Relaxed point defects in Hg2CdSeS2 (Cmc21)

Each is one defect in a periodic cell, named by the atoms that it adds and removes. Nearby atoms may have rearranged, and its site needn't be the most stable one. Unless it was free, the lattice is the bulk crystal's, which may come from another functional.

S in place of one Cd atom (Cd7Hg16S17Se8, charge +2), loosely relaxed in r2SCAN+rVV10:
48
Lattice="0 7.2995 -6.891 0 7.2995 6.891 12.642 0 0" pbc="T T T"
Se 12.487 4.829 -4.54
Se 6.151 8.464 -4.421
S 8.376 4.727 -4.274
S 4.12 4.965 -4.267
S 10.448 8.413 -4.203
S 2.026 8.964 -4.15
S 0.347 9.854 -3.642
Cd 6.315 5.985 -3.506
Hg 8.366 9.586 -3.525
Hg 10.319 6.078 -3.396
Hg 1.893 5.672 -3.26
Hg 4.436 10.033 -3.217
Se 12.614 9.763 -1.305
Se 6.447 13.355 -0.95
S 8.436 2.359 -0.925
Se 12.369 2.416 -0.884
S 4.196 2.49 -0.95
S 10.688 5.964 -0.852
Se 6.475 6.114 -0.893
S 8.388 9.804 -0.942
S 10.591 13.345 -0.907
S 2.128 6.101 -0.822
S 4.206 9.815 -0.758
S 2.255 13.51 -0.82
Hg 2.021 1.421 -0.384
Cd 0.156 12.265 -0.287
Cd 6.277 1.269 -0.172
Hg 4.303 4.889 -0.098
Hg 10.055 8.229 -0.121
Hg 2.081 8.575 -0.129
Cd 6.327 8.609 -0.061
Hg 8.594 4.716 -0.032
Cd 0.131 4.822 0.094
Hg 8.583 12.141 0.123
Hg 4.319 12.253 0.097
Hg 10.207 0.974 0.259
S 10.615 8.389 2.402
S 8.428 4.736 2.512
S 4.24 4.923 2.478
S 2.063 8.579 2.455
Se 6.329 8.513 2.56
Se 0.182 4.844 2.792
Cd 6.382 5.995 3.296
Hg 4.169 9.809 3.332
Hg 8.6 9.601 3.427
Cd 12.597 9.68 3.365
Hg 10.191 6.159 3.524
Hg 2.456 6.328 3.549

S in place of one Cd atom (Cd7Hg16S17Se8, charge +1, atomic moments summing to 0.7 μB), loosely relaxed in r2SCAN+rVV10:
48
Lattice="0 7.2995 -6.891 0 7.2995 6.891 12.642 0 0" pbc="T T T"
S 2.132 9.065 -4.518
Se 12.522 4.896 -4.398
Se 6.225 8.481 -4.376
S 8.42 4.772 -4.311
S 4.199 4.918 -4.348
S 10.511 8.488 -4.223
S 0.456 9.948 -3.926
Cd 6.347 5.986 -3.515
Hg 8.445 9.641 -3.454
Hg 10.31 6.177 -3.365
Hg 2.063 5.646 -3.273
Hg 4.351 9.923 -3.25
Se 12.498 9.714 -1.042
S 8.417 2.383 -0.893
Se 12.41 2.393 -0.944
S 4.189 2.461 -0.937
Se 6.358 6.049 -0.893
S 8.382 9.718 -0.894
S 10.569 13.342 -0.855
Se 6.389 13.372 -0.908
S 10.557 6.034 -0.837
S 2.141 6.145 -0.841
S 4.168 9.724 -0.781
S 2.147 13.417 -0.834
Hg 2.028 1.306 -0.318
Cd 0.058 4.873 -0.164
Cd 6.277 1.285 -0.124
Cd 6.307 8.544 -0.079
Cd 0.065 12.16 -0.15
Hg 4.178 4.829 0.002
Hg 8.521 4.762 -0.013
Hg 10.387 8.439 -0.022
Hg 1.958 8.634 -0.023
Hg 8.53 12.073 0.038
Hg 4.233 12.163 -0.023
Hg 10.276 1.04 0.222
S 8.438 4.76 2.545
Se 0.163 4.886 2.539
S 10.577 8.392 2.528
S 2.109 8.546 2.54
Se 6.351 8.519 2.547
S 4.281 4.915 2.554
Cd 6.405 6.026 3.346
Cd 12.614 9.68 3.313
Hg 4.203 9.795 3.378
Hg 2.363 6.226 3.534
Hg 8.57 9.682 3.457
Hg 10.284 6.095 3.557

Se in place of one Hg atom (Cd8Hg15S16Se9, charge +2), loosely relaxed in r2SCAN+rVV10:
48
Lattice="0 7.2995 -6.891 0 7.2995 6.891 12.642 0 0" pbc="T T T"
S 2.128 8.437 -4.775
S 4.222 4.85 -4.382
Se 6.423 8.493 -4.407
Se 12.485 4.835 -4.319
S 8.41 4.88 -4.347
S 10.526 8.497 -4.317
Cd 0.049 9.67 -3.746
Hg 2.09 5.74 -3.476
Cd 6.292 6.005 -3.518
Hg 4.534 9.933 -3.463
Hg 10.315 6.177 -3.306
Hg 8.546 9.8 -3.343
Se 0.012 9.707 -1.075
S 2.142 6.208 -0.981
S 4.098 9.709 -0.972
S 8.45 2.467 -0.94
Se 6.389 6.085 -0.896
S 10.532 13.329 -0.93
Se 6.369 13.441 -0.939
Se 12.573 2.325 -0.76
S 4.22 2.627 -0.82
S 10.614 6.026 -0.821
S 8.438 9.69 -0.834
S 2.086 13.384 -0.747
Cd 6.286 1.374 -0.163
Se 2.074 1.118 -0.099
Cd 0.171 4.947 -0.085
Cd 6.234 8.607 -0.149
Cd 12.586 12.134 -0.061
Hg 10.538 8.456 -0.005
Hg 4.427 11.993 -0.024
Hg 8.501 12.079 -0.008
Hg 10.123 0.951 0.108
Hg 8.55 4.821 0.065
Hg 4.16 5.079 0.066
Hg 2.007 8.541 0.158
Se 12.611 4.909 2.541
Se 6.353 8.558 2.498
S 8.371 4.847 2.585
S 4.092 4.939 2.604
S 10.603 8.522 2.554
S 2.191 8.552 2.647
Cd 6.254 6.062 3.304
Hg 10.356 6.167 3.403
Cd 0.058 9.646 3.448
Hg 8.557 9.783 3.378
Hg 2.023 6.181 3.566
Hg 4.309 9.795 3.562

Se in place of one Cd atom (Cd7Hg16S16Se9, charge +2), loosely relaxed in r2SCAN+rVV10:
48
Lattice="0 7.2995 -6.891 0 7.2995 6.891 12.642 0 0" pbc="T T T"
Se 6.305 8.471 -4.442
S 8.449 4.844 -4.26
S 4.175 4.905 -4.263
S 2.195 8.549 -4.167
S 10.387 8.488 -4.203
Se 0.07 9.743 -3.641
Cd 6.331 6 -3.514
Hg 2.023 5.974 -3.41
Hg 10.54 6.04 -3.428
Hg 8.319 9.837 -3.431
Hg 4.36 9.867 -3.389
Se 0.023 9.652 -1.277
Se 6.348 13.363 -1.005
S 4.164 2.391 -0.915
S 8.469 2.38 -0.933
Se 12.607 2.389 -0.878
S 2.038 6.008 -0.865
S 10.628 5.974 -0.874
Se 6.332 6.147 -0.896
S 4.231 9.847 -0.866
S 8.418 9.849 -0.891
S 10.518 13.414 -0.86
S 2.163 13.45 -0.824
Cd 0.026 12.216 -0.336
Cd 6.317 1.275 -0.191
Hg 4.199 4.79 -0.127
Hg 8.46 4.773 -0.139
Hg 2.444 8.33 -0.069
Hg 10.123 8.263 -0.095
Cd 6.33 8.656 -0.077
Hg 2.134 1.248 0.138
Cd 0.019 4.816 0.119
Hg 4.239 12.241 0.113
Hg 8.456 12.23 0.127
Hg 10.443 1.185 0.16
Se 12.609 12.12 2.325
S 8.441 4.857 2.444
S 10.601 8.496 2.421
S 4.196 4.864 2.455
S 2.051 8.521 2.453
Se 6.303 8.537 2.543
Se 0.044 4.832 2.812
Cd 6.323 5.995 3.241
Hg 8.528 9.708 3.405
Cd 12.634 9.695 3.378
Hg 4.108 9.772 3.416
Hg 2.495 6.31 3.596
Hg 10.126 6.308 3.583

Hg in place of one S atom (Cd8Hg17S15Se8, charge -2), loosely relaxed in r2SCAN+rVV10:
48
Lattice="0 7.2995 -6.891 0 7.2995 6.891 12.642 0 0" pbc="T T T"
Hg 0.744 7.762 -5.019
Se 6.215 8.421 -4.459
S 4.142 4.936 -4.365
Se 0.241 4.761 -4.321
S 8.499 4.751 -4.293
S 10.1 8.413 -4.288
Hg 3.583 9.299 -3.807
Cd 6.365 5.908 -3.633
Hg 10.716 5.989 -3.609
Cd 12.082 9.662 -3.372
Hg 8.046 9.888 -3.387
Hg 2.689 6.826 -2.992
S 4.753 2.732 -1.256
Se 0.154 2.344 -1.048
S 10.509 6.044 -0.974
Se 6.284 6.246 -0.977
S 4.174 9.823 -1.016
S 8.608 2.434 -0.899
Se 0.101 9.643 -0.858
S 8.512 9.836 -0.887
Se 6.254 13.325 -0.914
S 10.573 13.408 -0.823
S 2.027 13.645 -0.842
S 2.099 5.932 -0.609
Cd 6.485 1.245 -0.179
Cd 6.342 8.77 -0.17
Cd 12.506 4.773 -0.129
Hg 8.344 4.864 -0.134
Hg 10.526 8.405 -0.052
Cd 0.057 12.185 -0.086
Hg 3.845 12.139 -0.009
Hg 10.73 1.299 0.127
Hg 2.471 8.358 0.07
Hg 8.464 12.27 0.063
Hg 4.277 4.795 0.16
Hg 2.734 2.011 0.406
Se 0.07 4.712 2.547
S 8.496 4.87 2.484
S 10.372 8.365 2.509
Se 6.134 8.506 2.457
S 1.98 8.322 2.582
S 4.345 4.655 2.679
Cd 12.439 9.576 3.226
Cd 6.405 6.03 3.337
Hg 3.794 9.858 3.26
Hg 10.613 6.006 3.537
Hg 8.278 9.629 3.459
Hg 2.385 5.905 3.603

Hg in place of one S atom (Cd8Hg17S15Se8, charge -4), loosely relaxed in r2SCAN+rVV10:
48
Lattice="0 7.2995 -6.891 0 7.2995 6.891 12.642 0 0" pbc="T T T"
Hg 0.848 7.577 -5.224
Se 6.076 8.655 -4.371
Se 0.194 4.693 -4.338
S 8.467 4.967 -4.219
S 10.439 8.523 -4.236
Cd 6.192 6.11 -3.626
Hg 10.77 6.053 -3.53
Hg 3.175 6.699 -3.513
Cd 12.598 9.734 -3.474
Hg 8.257 9.561 -3.353
Hg 2.752 9.72 -3.442
S 5.253 3.114 -1.528
Se 6.291 6.375 -0.954
S 4.202 9.874 -1.02
S 1.847 13.371 -1.042
Se 6.126 13.424 -0.992
Se 0.281 2.394 -0.923
S 10.451 6.035 -0.924
S 8.622 2.43 -0.827
S 2.011 6.029 -0.809
Se 0.028 9.521 -0.814
S 8.522 9.892 -0.811
S 10.43 13.398 -0.76
Cd 6.41 1.296 -0.098
Hg 4.042 4.767 -0.082
Hg 8.23 4.861 -0.098
Cd 12.525 4.851 -0.087
Cd 6.315 8.88 -0.082
Cd 12.494 12.039 -0.091
Hg 10.79 1.269 0.046
Hg 2.553 8.36 -0.02
Hg 10.459 8.371 0.084
Hg 8.18 12.3 0.145
Hg 3.582 12.299 0.247
Hg 3.302 1.46 0.495
S 4.819 11.567 2.164
S 4.367 4.708 2.437
S 8.514 4.712 2.51
Se 6.231 8.377 2.503
Se 12.504 4.952 2.567
S 1.998 8.342 2.562
S 10.284 8.534 2.628
Cd 6.453 5.909 3.274
Hg 2.346 5.776 3.375
Cd 12.459 9.546 3.385
Hg 8.072 9.89 3.534
Hg 10.328 6.179 3.583
Hg 3.756 9.484 3.737

Hg in place of one S atom (Cd8Hg17S15Se8, charge -1, atomic moments summing to 0.6 μB), loosely relaxed in r2SCAN+rVV10:
48
Lattice="0 7.2995 -6.891 0 7.2995 6.891 12.642 0 0" pbc="T T T"
Hg 0.84 7.854 -4.787
Se 6.295 8.459 -4.458
S 8.485 4.774 -4.358
S 4.191 4.914 -4.28
Se 0.248 4.976 -4.273
S 10.221 8.501 -4.309
Hg 3.768 9.423 -3.685
Cd 6.406 5.969 -3.611
Hg 10.589 6.031 -3.57
Hg 8.202 9.846 -3.375
Cd 12.179 9.821 -3.358
Hg 3.004 6.944 -3.053
Se 0.107 2.393 -1.004
S 8.531 2.446 -0.952
S 4.44 2.491 -1.008
S 10.486 6.07 -0.965
Se 6.296 6.107 -0.946
S 8.437 9.742 -0.854
S 4.216 9.789 -0.913
Se 6.259 13.309 -0.944
S 2.089 13.374 -0.922
S 10.537 13.424 -0.854
S 2.102 6.065 -0.778
Se 0.069 9.715 -0.819
Cd 6.484 1.213 -0.18
Cd 12.574 4.871 -0.22
Hg 10.51 8.432 -0.053
Cd 6.289 8.618 -0.11
Hg 2.525 1.248 0.032
Hg 10.613 1.285 0.048
Hg 4.161 4.801 0.031
Hg 8.439 4.83 -0.033
Hg 8.468 12.175 -0.027
Cd 12.63 12.236 -0.014
Hg 2.358 8.453 0.121
Hg 4.045 12.096 0.081
S 8.422 4.889 2.536
Se 12.575 4.857 2.455
Se 6.212 8.397 2.526
S 10.504 8.505 2.512
S 4.125 4.585 2.583
S 2.052 8.439 2.635
Cd 6.213 5.86 3.316
Cd 12.572 9.745 3.265
Hg 4.07 9.809 3.336
Hg 8.383 9.66 3.384
Hg 2.156 5.984 3.456
Hg 10.47 6.151 3.492

Hg in place of one Se atom (Cd8Hg17S16Se7, charge -2), relaxed in r2SCAN+rVV10:
48
Lattice="0 7.2995 -6.891 0 7.2995 6.891 12.642 0 0" pbc="T T T"
S 2.384 8.334 -4.762
S 10.481 8.357 -4.518
Cd 0.126 9.467 -4.5
S 8.471 4.8 -4.42
S 4.197 4.837 -4.321
Se 6.461 8.42 -4.342
Se 0.07 4.827 -4.053
Cd 6.37 5.898 -3.542
Hg 4.232 9.644 -3.482
Hg 10.429 6.031 -3.328
Hg 8.682 9.621 -3.327
Hg 2.224 6.318 -3.249
Hg 0.37 8.93 -1.773
S 8.403 2.681 -0.981
S 4.076 9.584 -0.98
Se 6.313 5.925 -0.901
S 8.289 9.706 -0.871
Se 6.168 13.487 -0.941
S 4.269 2.415 -0.847
S 10.613 6.519 -0.847
S 1.936 12.91 -0.814
S 10.534 13.296 -0.809
S 2.132 6.327 -0.747
Hg 2.178 0.859 -0.573
Se 12.545 2.445 -0.6
Cd 6.174 8.465 -0.257
Hg 10.155 1.1 -0.234
Cd 12.619 5.1 -0.231
Cd 6.43 1.405 -0.051
Hg 3.936 4.769 -0.086
Hg 8.294 12.15 -0.148
Hg 4.185 11.884 0.014
Hg 8.717 5.201 0.056
Hg 10.831 9.724 0.082
Cd 12.53 11.849 0.203
Hg 1.651 9.286 0.82
Se 6.329 8.475 2.429
S 4.257 4.763 2.508
Se 12.543 4.796 2.453
S 8.43 4.761 2.566
S 10.604 8.4 2.572
Cd 6.332 5.982 3.307
Hg 8.556 9.668 3.323
Hg 4.229 9.77 3.44
Hg 2.135 5.681 3.474
Hg 10.405 6.07 3.544
S 2.148 8.28 3.501
Cd 12.582 9.583 3.589

Cd in place of one S atom (Cd9Hg16S15Se8, charge -2), relaxed in r2SCAN+rVV10:
48
Lattice="0 7.2995 -6.891 0 7.2995 6.891 12.642 0 0" pbc="T T T"
Cd 1.157 7.792 -6.267
Se 0.065 4.717 -4.406
S 8.404 4.842 -4.324
S 10.519 8.479 -4.298
Se 6.225 8.577 -4.325
S 4.025 5.081 -4.216
Cd 0.317 9.243 -3.737
Hg 10.572 6.014 -3.59
Cd 6.288 6.052 -3.62
Hg 1.977 6.859 -3.644
Hg 8.418 9.721 -3.482
Hg 3.683 9.164 -3.122
Se 0.063 9.534 -1.075
Se 12.548 2.29 -1.007
S 10.605 5.943 -0.958
S 2.128 6.03 -0.994
Se 6.447 6.144 -0.952
S 8.363 2.415 -0.884
S 4.141 2.49 -0.899
S 8.46 9.727 -0.893
S 2.029 13.306 -0.923
S 10.539 13.336 -0.867
Se 6.278 13.386 -0.861
S 4.191 9.749 -0.627
Hg 10.494 8.358 -0.153
Cd 12.605 11.986 -0.164
Cd 6.199 1.329 -0.075
Cd 0.094 4.799 -0.101
Hg 10.367 1.176 0.041
Hg 8.548 4.804 0.042
Hg 4.288 4.963 -0.007
Cd 6.352 8.618 -0.023
Hg 8.455 12.129 -0.006
Hg 2.17 8.292 0.146
Hg 4.08 12.164 0.148
Hg 2.52 2.823 1.378
S 10.425 8.364 2.441
Se 0.035 4.669 2.572
S 4.388 4.865 2.587
S 8.457 4.861 2.591
Se 6.252 8.627 2.611
S 2.075 8.471 2.657
Cd 12.493 9.544 3.262
Hg 2.29 6.013 3.365
Cd 6.385 6.118 3.382
Hg 8.513 9.736 3.437
Hg 10.6 6.008 3.458
Hg 4.036 9.971 3.476

Cd in place of one S atom (Cd9Hg16S15Se8, charge -1, atomic moments summing to 0.6 μB), relaxed in r2SCAN+rVV10:
48
Lattice="0 7.2995 -6.891 0 7.2995 6.891 12.642 0 0" pbc="T T T"
Se 6.33 8.457 -4.378
S 8.394 4.771 -4.297
Se 0.146 4.948 -4.332
S 10.466 8.421 -4.283
S 3.952 5.111 -4.224
Cd 6.255 5.929 -3.587
Hg 10.512 5.949 -3.492
Hg 8.428 9.783 -3.488
Hg 1.778 7.093 -3.435
Cd 0.004 9.334 -3.381
Hg 3.94 8.939 -3.164
Se 12.474 2.419 -1.068
S 4.299 2.472 -1.07
Se 6.293 6.03 -0.926
S 10.542 5.987 -0.893
S 8.41 9.681 -0.912
S 2.093 13.308 -0.925
Se 6.313 13.318 -0.907
S 10.475 13.323 -0.868
Cd 2.148 1.176 -0.847
S 8.431 2.388 -0.839
S 2.103 5.996 -0.832
Se 0.052 9.683 -0.763
S 4.141 9.733 -0.687
Cd 6.283 1.234 -0.123
Hg 10.455 8.391 -0.102
Cd 6.295 8.538 -0.102
Cd 12.603 12.233 -0.057
Hg 8.453 4.81 0.01
Cd 0.018 4.863 -0.012
Hg 8.448 12.041 0.045
Hg 10.466 1.094 0.068
Hg 4.137 4.818 0.136
Hg 2.199 8.281 0.218
Hg 4.161 12.162 0.171
Hg 2.194 2.609 1.599
Se 6.282 8.498 2.543
S 10.482 8.466 2.488
S 8.455 4.879 2.571
S 4.317 4.627 2.668
Se 12.584 4.661 2.651
S 2.102 8.433 2.776
Cd 12.561 9.723 3.163
Hg 4.177 10 3.211
Cd 6.302 5.986 3.342
Hg 2.258 5.881 3.356
Hg 10.533 6.129 3.46
Hg 8.464 9.67 3.508

Cd in place of one Se atom (Cd9Hg16S16Se7, charge +4), relaxed in r2SCAN+rVV10:
48
Lattice="0 7.2995 -6.891 0 7.2995 6.891 12.642 0 0" pbc="T T T"
S 4.44 4.63 -4.37
S 8.252 4.659 -4.369
Se 6.288 8.568 -4.353
Cd 12.615 9.903 -4.308
Se 12.64 4.914 -4.247
S 1.976 8.376 -4.152
S 10.577 8.434 -4.206
Hg 10.105 5.925 -3.56
Cd 6.336 6.088 -3.571
Hg 2.534 5.768 -3.508
Hg 4.077 9.731 -3.487
Hg 8.469 9.776 -3.496
Cd 0.053 7.228 -2.514
S 2.012 6.241 -0.962
S 10.745 6.301 -1.011
Se 6.328 13.483 -0.985
Se 6.322 6.275 -0.948
S 4.159 9.824 -0.934
S 8.478 9.819 -0.94
S 4.162 2.511 -0.772
S 8.445 2.52 -0.818
Se 12.609 2.456 -0.784
S 2.192 13.419 -0.806
S 10.466 13.403 -0.819
Cd 6.314 1.347 -0.078
Cd 6.321 8.807 -0.119
Hg 4.356 4.881 0.026
Hg 8.252 4.856 0.037
Cd 0.028 4.957 0.047
Hg 4.286 12.193 0.004
Hg 8.364 12.181 -0.002
Hg 2.171 1.21 0.068
Hg 10.384 1.185 0.063
Cd 0.01 12.822 0.117
Hg 10.026 8.327 0.25
Hg 2.65 8.334 0.289
S 4.168 4.824 2.54
S 8.508 4.861 2.533
Se 6.311 8.421 2.482
S 10.535 8.575 2.638
Se 0.008 5.117 2.657
S 2.114 8.539 2.669
Cd 6.33 5.909 3.288
Hg 10.374 6.206 3.547
Cd 0.008 9.68 3.451
Hg 2.307 6.15 3.558
Hg 4.261 9.573 3.628
Hg 8.378 9.593 3.575

Cd in place of one Se atom (Cd9Hg16S16Se7, charge -2), relaxed in r2SCAN+rVV10:
48
Lattice="0 7.2995 -6.891 0 7.2995 6.891 12.642 0 0" pbc="T T T"
S 8.432 4.788 -4.479
S 10.547 8.403 -4.496
S 2.28 8.522 -4.376
Se 6.365 8.486 -4.429
S 4.209 4.917 -4.254
Se 0.207 4.888 -4.167
Hg 10.495 5.923 -3.593
Cd 6.412 5.985 -3.568
Cd 0.1 9.535 -3.551
Hg 8.608 9.576 -3.418
Hg 4.306 9.817 -3.353
Hg 2.249 6.306 -3.123
Cd 11.833 8.181 -1.377
S 8.405 2.631 -1.003
S 10.637 5.982 -0.952
S 4.157 2.443 -0.882
Se 6.313 5.981 -0.919
S 8.327 9.634 -0.939
S 4.205 9.684 -0.869
S 2.177 13.25 -0.906
S 10.6 13.354 -0.856
Se 6.275 13.481 -0.94
Se 0.007 2.31 -0.794
S 2.089 6.34 -0.642
Hg 8.398 12.093 -0.277
Cd 6.365 1.421 -0.16
Hg 10.222 1.161 -0.143
Cd 0.128 4.827 -0.096
Cd 6.255 8.482 -0.099
Hg 1.495 9.581 -0.145
Hg 2.195 0.989 -0.029
Hg 3.99 4.829 -0.034
Hg 8.556 5.044 0.145
Hg 4.27 11.998 0.103
Cd 0.116 12.128 0.056
Hg 10.792 10.173 0.397
S 4.244 4.856 2.54
S 10.659 8.403 2.548
S 2.117 8.495 2.46
Se 0.068 4.744 2.588
S 8.466 4.787 2.637
Se 6.304 8.556 2.551
Cd 6.346 6.03 3.292
Hg 8.631 9.655 3.315
Hg 2.2 6.198 3.41
Hg 4.025 9.794 3.435
Hg 10.553 6.072 3.488
Cd 0.074 9.614 3.47
